Relaxed point defects in K2ZrZn2S5 (C2/m)

Each is one defect in a periodic cell, named by the atoms that it adds and removes. Nearby atoms may have rearranged, and its site needn't be the most stable one. Unless it was free, the lattice is the bulk crystal's, which may come from another functional.

Zr in place of one S atom (K10S24Zn10Zr6, charge +4), loosely relaxed in r2SCAN:
50
Lattice="-4.3662 0 8.538 -7.1985 9.5872 0.0323 -7.1985 -9.5872 0.0323" pbc="T T T"
Zr -7.141 -1.869 0.124
Zr -7.151 1.877 0.124
S -8.897 -3.761 0.511
S -1.807 -1.884 0.453
S -1.81 1.89 0.455
S -8.911 3.763 0.504
S -8.749 0 0.751
K -11.096 -5.747 2.171
K -11.079 5.752 2.201
Zn -7.732 -7.743 2.416
S -6.475 -5.788 2.376
K -10.963 -2.056 2.414
K -3.779 0 2.408
K -10.961 2.04 2.428
S -6.488 5.797 2.365
Zn -7.69 7.796 2.398
S -6.413 -1.965 2.544
S -6.415 1.974 2.54
Zn -7.807 -3.857 2.734
Zn -7.817 3.864 2.718
Zn -7.654 0.006 2.885
S -9.427 -4.187 4.236
S -9.465 -0.021 4.189
S -9.419 4.148 4.246
S -8.723 -7.928 4.598
Zr -14.149 -0.023 4.638
S -8.726 7.909 4.597
Zn -11.068 -3.749 5.7
S -4.964 -0.005 5.72
Zn -11.076 3.749 5.703
Zn -10.767 -7.643 5.856
S -12.191 -5.817 5.934
S -12.459 -1.748 5.922
Zn -10.869 0.007 5.913
S -12.472 1.742 5.909
S -12.197 5.814 5.929
Zn -10.768 7.636 5.861
K -7.773 -1.986 5.998
K -7.776 1.972 5.996
K -7.624 -5.612 6.301
K -7.624 5.599 6.307
K -15.206 0.005 7.469
S -9.973 -3.765 7.897
S -9.986 3.77 7.899
S -9.851 0.007 8.038
S -10.066 -7.709 8.147
S -10.063 7.71 8.149
Zr -4.622 0.001 8.159
Zr -11.652 -5.631 8.48
Zr -11.666 5.639 8.48

Zr in place of one S atom (K10S24Zn10Zr6, charge -2), loosely relaxed in r2SCAN:
50
Lattice="-4.3662 0 8.538 -7.1985 9.5872 0.0323 -7.1985 -9.5872 0.0323" pbc="T T T"
Zr -0.061 -0.004 0.001
S -9.047 -3.877 0.516
S -1.793 -1.886 0.478
Zr -5.356 -0.016 0.537
S -1.786 1.895 0.476
S -9.04 3.883 0.518
S -9.25 0.009 0.621
S -6.399 -1.738 2.318
S -6.385 1.737 2.307
K -11.013 -5.767 2.381
S -6.486 -5.671 2.439
S -6.475 5.682 2.437
K -11.015 5.767 2.382
Zn -7.828 -3.731 2.533
S -13.737 0.004 2.528
Zn -7.808 3.739 2.531
Zn -7.846 -7.61 2.611
K -11.117 -1.878 2.579
K -11.119 1.887 2.579
Zn -7.842 7.615 2.616
Zn -7.972 0.005 2.658
K -3.665 0.007 3.051
S -9.265 3.846 4.246
S -9.279 -3.849 4.25
S -9.215 -7.543 4.414
S -9.222 7.543 4.409
S -9.298 0.003 4.457
Zn -10.937 -3.722 5.801
Zn -10.923 3.732 5.797
Zn -10.889 -7.607 5.946
S -12.312 -1.866 5.871
S -12.3 1.875 5.876
Zn -10.891 7.612 5.945
S -12.242 -5.703 5.981
K -7.584 -1.997 6.049
S -5.017 0.003 5.967
S -12.239 5.705 5.979
K -7.594 2.001 6.073
K -7.701 -5.689 6.275
K -14.938 0.003 6.258
Zn -10.692 -0.002 6.346
K -7.695 5.698 6.264
S -9.872 -3.724 7.956
S -9.861 3.737 7.952
S -9.942 -7.639 8.098
S -9.935 7.648 8.096
Zr -11.841 -1.74 8.388
Zr -11.83 1.759 8.385
Zr -11.55 -5.492 8.5
Zr -11.545 5.498 8.497

Zr in place of one S atom (K10S24Zn10Zr6, charge -4), relaxed in r2SCAN:
50
Lattice="-4.3662 0 8.538 -7.1985 9.5872 0.0323 -7.1985 -9.5872 0.0323" pbc="T T T"
Zr -7.476 -6.086 0.135
Zr -0.352 0.352 0.118
S -2.375 1.954 0.086
S -2.082 -1.726 0.507
S -8.695 -0.027 0.492
S -8.941 3.873 0.523
S -8.927 -3.804 0.562
K -11.054 5.799 2.328
K -11.092 -5.81 2.36
K -11.126 -1.966 2.353
K -11.1 1.92 2.396
S -6.635 5.821 2.526
Zn -7.786 -7.589 2.598
S -6.427 -5.7 2.559
Zn -7.829 -3.858 2.646
S -6.445 -1.98 2.558
S -13.803 -0.021 2.603
Zn -7.769 -0.046 2.639
S -6.507 1.979 2.595
Zn -7.922 3.842 2.616
Zn -8.031 7.742 2.631
K -4.129 -0.017 3.102
S -9.452 -0.068 4.142
S -9.464 -3.95 4.208
S -9.502 3.969 4.233
S -9.336 -7.662 4.301
S -9.334 7.63 4.474
K -7.531 2.063 5.504
K -7.591 -2.07 5.702
Zn -10.902 -3.863 5.948
Zn -10.916 -7.64 5.955
S -12.158 -1.9 6.048
S -5.135 0.025 6.017
Zn -10.938 3.77 5.961
Zn -10.984 7.683 6.039
S -12.271 -5.742 6.069
S -12.09 1.811 6.143
S -12.32 5.722 6.075
K -7.688 -5.798 6.205
K -14.791 0.03 6.234
Zn -10.302 0.12 6.29
K -7.677 5.732 6.27
S -9.765 -3.809 8.019
S -17.099 1.885 8.112
S -9.822 3.986 8.073
S -10.1 7.744 8.174
Zr -11.457 -1.99 8.437
Zr -8.33 0.187 8.368
Zr -11.032 1.58 8.551
Zr -11.612 5.666 8.565

Zr in place of one S atom (K10S24Zn10Zr6, charge +3, atomic moments summing to 0.6 μB), loosely relaxed in r2SCAN:
50
Lattice="-4.3662 0 8.538 -7.1985 9.5872 0.0323 -7.1985 -9.5872 0.0323" pbc="T T T"
Zr -14.182 -0.056 0.205
Zr -7.098 5.591 0.166
S -8.9 0.005 0.51
S -8.706 -7.561 0.625
S -8.743 7.598 0.575
S -8.744 -3.771 0.655
S -8.755 3.748 0.761
K -3.523 0.061 1.317
K -10.992 -5.794 2.334
K -10.957 5.822 2.272
Zn -7.364 -7.529 2.467
S -6.238 -5.623 2.519
K -10.915 -1.992 2.538
K -10.9 2.014 2.514
S -6.337 -1.78 2.606
Zn -7.915 -0.015 2.617
S -13.663 -0.009 2.744
S -6.303 1.755 2.655
S -6.433 5.805 2.684
Zn -7.856 7.653 2.716
Zn -7.676 -3.803 2.821
Zn -7.634 3.792 2.938
Zr -4.913 -0.009 4.09
S -9.958 8.307 4.097
S -9.251 -4.317 4.354
S -9.252 0.059 4.386
S -9.282 4.277 4.375
Zn -10.975 -7.46 5.528
Zn -11.028 0.027 5.735
Zn -10.884 -3.76 5.805
Zn -10.875 3.808 5.869
S -12.293 -1.906 6.002
S -12.32 -5.6 6.107
K -7.809 -2.093 6.142
S -12.297 1.963 6.053
Zn -10.954 7.515 6.063
K -14.946 0.048 6.192
K -7.751 2.08 6.234
S -12.254 5.665 6.228
S -5.38 -0.141 6.376
K -14.846 -3.765 6.5
K -14.826 3.831 6.575
S -9.898 -7.693 7.802
S -9.921 0.003 7.878
S -9.81 -3.724 8.03
S -16.947 -1.914 8.07
S -9.784 3.756 8.109
Zr -11.429 -5.65 8.442
Zr -11.581 -1.855 8.453
Zr -11.534 1.899 8.47

Zr in place of one S atom (K10S24Zn10Zr6, charge -1, atomic moments summing to 0.6 μB), loosely relaxed in r2SCAN:
50
Lattice="-4.3662 0 8.538 -7.1985 9.5872 0.0323 -7.1985 -9.5872 0.0323" pbc="T T T"
Zr -0.089 0.005 0
S -9.019 -3.878 0.53
S -1.817 -1.885 0.481
S -1.818 1.888 0.483
S -9.014 3.884 0.531
S -9.225 0.007 0.581
Zr -5.333 -0.01 0.555
S -6.38 -1.753 2.278
S -6.371 1.756 2.267
K -11.02 -5.74 2.417
S -6.484 -5.698 2.435
K -11.023 5.742 2.415
S -6.477 5.704 2.435
S -13.752 0.003 2.519
Zn -7.852 -7.62 2.625
Zn -7.821 -3.78 2.564
K -11.117 -1.872 2.574
Zn -7.937 0.007 2.632
K -11.12 1.878 2.577
Zn -7.816 3.787 2.563
Zn -7.85 7.623 2.625
K -3.652 0.008 3.081
S -9.274 -3.826 4.27
S -9.268 3.825 4.268
S -9.212 -7.522 4.425
S -9.292 0 4.405
S -9.219 7.525 4.418
Zn -10.941 -3.741 5.806
Zn -10.935 3.75 5.805
Zn -10.896 -7.613 5.933
S -12.284 -1.847 5.878
S -12.279 1.855 5.881
Zn -10.896 7.619 5.933
S -12.256 -5.713 5.975
K -7.587 -1.975 6.048
S -5.021 0.002 5.964
S -12.254 5.717 5.973
K -7.591 1.977 6.058
K -14.942 0.001 6.235
K -7.695 -5.674 6.278
Zn -10.604 0 6.342
K -7.688 5.685 6.267
S -9.905 -3.757 7.975
S -9.903 3.764 7.973
S -9.959 -7.65 8.1
S -9.957 7.656 8.1
Zr -11.841 -1.761 8.36
Zr -11.835 1.771 8.358
Zr -11.566 -5.557 8.492
Zr -11.562 5.568 8.488

Zr in place of one K atom (K9S25Zn10Zr6, charge +3), loosely relaxed in r2SCAN:
50
Lattice="-4.3662 0 8.538 -7.1985 9.5872 0.0323 -7.1985 -9.5872 0.0323" pbc="T T T"
Zr -7.305 -1.876 0.102
Zr -7.315 1.89 0.108
S -9.014 0.001 0.505
S -8.872 -7.715 0.617
S -8.923 -3.856 0.554
S -8.933 3.862 0.557
S -8.874 7.72 0.618
K -11.089 -5.835 2.249
K -11.088 5.841 2.263
K -3.82 0.003 2.418
S -6.409 -5.66 2.477
K -10.969 -2.001 2.466
S -6.532 -1.884 2.506
S -6.535 1.887 2.508
K -10.971 1.998 2.464
S -6.414 5.665 2.479
Zn -7.775 -7.478 2.65
S -13.578 0 2.678
Zn -7.913 -0.001 2.671
Zn -7.782 7.485 2.654
Zn -7.833 -3.806 2.752
Zn -7.835 3.809 2.753
S -9.425 -4.167 4.274
S -9.376 0 4.346
S -9.426 4.157 4.279
S -8.863 -7.876 4.65
S -8.858 7.867 4.664
Zr -14.263 -0.002 4.995
Zn -11.052 -3.803 5.758
Zn -11.058 3.805 5.758
Zn -10.977 0.001 5.878
Zn -10.793 -7.647 5.974
S -12.231 -5.828 6.029
S -12.489 -1.821 5.963
S -4.955 -0.001 5.952
S -12.5 1.815 5.969
S -12.238 5.828 6.031
Zn -10.798 7.646 5.978
K -7.748 -1.96 6.116
K -7.747 1.957 6.121
K -7.71 -5.63 6.403
K -7.704 5.618 6.405
S -9.999 -3.722 7.947
S -10.006 3.725 7.947
S -10 0.006 8.046
S -17.087 -1.924 8.2
S -17.082 1.922 8.197
Zr -4.353 0.004 8.355
Zr -11.567 -5.681 8.546
Zr -11.572 5.689 8.549

Zr in place of one Zn atom (K10S25Zn9Zr6, charge +2), loosely relaxed in r2SCAN:
50
Lattice="-4.3662 0 8.538 -7.1985 9.5872 0.0323 -7.1985 -9.5872 0.0323" pbc="T T T"
Zr -7.231 5.825 0.033
S -8.858 -3.84 0.539
S -8.856 3.836 0.54
S -8.892 -7.679 0.556
S -8.823 0 0.642
S -8.892 7.676 0.557
K -11.116 -1.916 2.329
K -11.115 1.919 2.329
K -3.718 0.004 2.405
S -6.457 -5.79 2.516
K -11.006 -5.653 2.453
S -6.404 -2.017 2.507
S -13.671 0 2.545
S -6.402 2.016 2.511
K -11.003 5.657 2.453
S -6.457 5.791 2.521
Zn -7.839 -3.982 2.748
Zn -7.836 3.978 2.747
Zn -7.792 -7.697 2.752
Zr -7.718 -0.001 2.79
Zn -7.793 7.695 2.752
S -9.382 -7.548 4.305
S -9.371 -3.571 4.303
S -9.371 3.581 4.304
S -9.384 7.566 4.306
S -9.416 0.004 4.383
Zn -10.995 -7.711 5.836
Zn -10.947 -3.931 5.834
Zn -10.945 3.924 5.84
Zn -10.997 7.701 5.841
Zn -11.035 -0.007 5.982
S -5.157 -0.003 6.008
S -12.304 -5.776 6.071
S -12.309 -1.943 6.075
S -12.306 1.936 6.074
K -7.725 5.702 6.141
S -12.303 5.768 6.075
K -7.725 -5.699 6.153
K -14.962 0.003 6.163
K -7.726 -1.94 6.37
K -7.727 1.941 6.366
S -9.893 -7.695 8.032
S -9.893 7.69 8.034
S -9.848 -3.893 8.053
S -9.893 -0.003 8.075
S -9.846 3.887 8.056
Zr -11.49 -2.072 8.439
Zr -11.489 2.063 8.438
Zr -11.599 -5.83 8.568
Zr -11.554 9.585 8.552
